Relaxed structures: P-4m2 AlInP2(112) [zincblende (110)] on P-4m2 Si3Ge(112) [diamond structure (110)]

1 cell of AlInP2(112) on 1 of Si3Ge(112), with [1-10] along [1-10]; the film is strained by −3.3% and −3.3% in the plane and +2.6% along its normal. The learned potential PET-MAD placed the film on the substrate, for up to three pairs of terminations. DFT then relaxed up to 6 Å on each side of the interface, with the rest of the substrate held and the rest of the film rigid, and the same atoms of each slab alone.

The interface (9 Al, 12 Ge, 4 H, 9 In, 18 P and 36 Si atoms), relaxed in r2SCAN+rVV10:
88
Lattice="5.4703 0 0 0 7.7543 0 0 0 56" pbc="T T F"
H 3.58 1.839 7.385
H 0.528 3.796 7.37
H 3.625 5.804 7.354
H 0.485 7.722 7.397
Si 2.723 1.865 8.611
Si 1.407 3.798 8.578
Ge 2.717 5.775 8.594
Si 1.353 7.719 8.613
Si 4.115 1.853 10.498
Ge 0.006 3.818 10.506
Si 4.096 5.774 10.533
Si 5.467 7.686 10.525
Ge 2.735 1.874 12.449
Si 1.374 7.663 12.43
Si 1.366 3.836 12.473
Si 2.737 5.747 12.454
Si 4.103 1.885 14.405
Si 0 3.805 14.386
Si 4.103 5.724 14.367
Ge 0 7.682 14.386
Si 2.735 1.875 16.325
Si 1.368 3.794 16.306
Ge 2.735 5.752 16.325
Si 1.368 7.71 16.344
Si 4.103 1.865 18.244
Ge 0 3.823 18.263
Si 4.103 5.781 18.283
Si 0 7.7 18.263
Ge 2.735 1.893 20.202
Si 1.368 3.851 20.221
Si 2.735 5.77 20.202
Si 1.368 7.69 20.183
Si 0 3.841 22.14
Si 4.103 5.76 22.121
Ge 0 7.718 22.14
Si 4.103 1.922 22.16
Si 2.735 1.911 24.079
Si 1.368 3.831 24.06
Ge 2.735 5.789 24.079
Si 1.368 7.746 24.098
Si 4.099 1.891 26.007
Ge 0.006 3.843 26.007
Si 5.46 7.723 26.004
Si 4.101 5.798 26.054
Si 1.352 7.702 27.909
Ge 2.735 1.887 27.977
Si 1.373 3.86 27.957
Si 2.718 5.797 27.981
Si 5.424 3.856 29.818
Si 4.176 1.871 29.893
Si 4.136 5.804 29.88
Ge 0.107 7.693 29.925
P 2.96 1.842 31.808
In 1.499 3.893 31.827
P 3.1 5.834 31.911
Al 1.617 7.667 31.881
In 4.367 1.92 33.911
Al 4.415 5.764 33.924
P 0.333 7.636 33.86
P 0.365 3.924 34.068
P 3.08 5.708 35.887
Al 1.683 3.842 36.016
In 1.629 7.726 36.006
P 3.092 1.982 36.088
P 0.343 3.762 37.961
Al 4.404 1.91 38.06
In 4.372 5.786 38.059
P 0.344 0.057 38.157
P 3.078 1.834 40.019
In 1.636 3.859 40.117
Al 1.669 7.736 40.117
P 3.079 5.884 40.215
P 0.343 7.66 42.077
In 4.372 1.931 42.175
Al 4.404 5.808 42.175
P 0.344 3.956 42.273
Al 1.698 3.885 44.199
P 3.126 5.735 44.169
In 1.653 7.741 44.195
P 3.095 2.014 44.35
P 0.328 3.808 46.133
Al 4.416 1.937 46.347
P 0.372 0.089 46.362
In 4.364 5.835 46.41
Al 2.11 0.045 47.909
In 2.019 3.854 47.939
P 3.377 1.867 48.473
P 3.164 5.912 48.676

The strained slab of P-4m2 AlInP2(112) [zincblende (110)] alone (9 Al, 9 In and 18 P atoms), relaxed in r2SCAN+rVV10:
36
Lattice="5.4703 0 0 0 7.7543 0 0 0 30.24" pbc="T T F"
P 3.155 1.796 6.543
P 3.379 5.869 6.744
In 2.017 3.87 7.255
Al 2.089 7.676 7.328
In 4.353 1.895 8.807
Al 4.398 5.773 8.878
P 0.353 7.63 8.874
P 0.332 3.912 9.084
P 3.092 5.698 10.885
Al 1.69 3.827 11.028
In 1.656 7.732 11.033
P 3.129 1.983 11.058
P 0.344 3.753 12.962
Al 4.404 1.901 13.06
In 4.372 5.778 13.06
P 0.345 0.049 13.158
P 3.079 1.826 15.02
In 1.637 3.85 15.118
Al 1.669 7.728 15.118
P 3.08 5.875 15.216
P 0.344 7.652 17.078
In 4.372 1.923 17.176
Al 4.404 5.8 17.176
P 0.345 3.948 17.273
Al 1.699 3.877 19.199
P 3.127 5.727 19.17
In 1.654 7.733 19.196
P 3.096 2.006 19.351
P 0.329 3.8 21.134
Al 4.417 1.928 21.348
P 0.373 0.081 21.363
In 4.365 5.827 21.411
Al 2.111 0.037 22.91
In 2.02 3.846 22.939
P 3.377 1.858 23.474
P 3.164 5.903 23.677
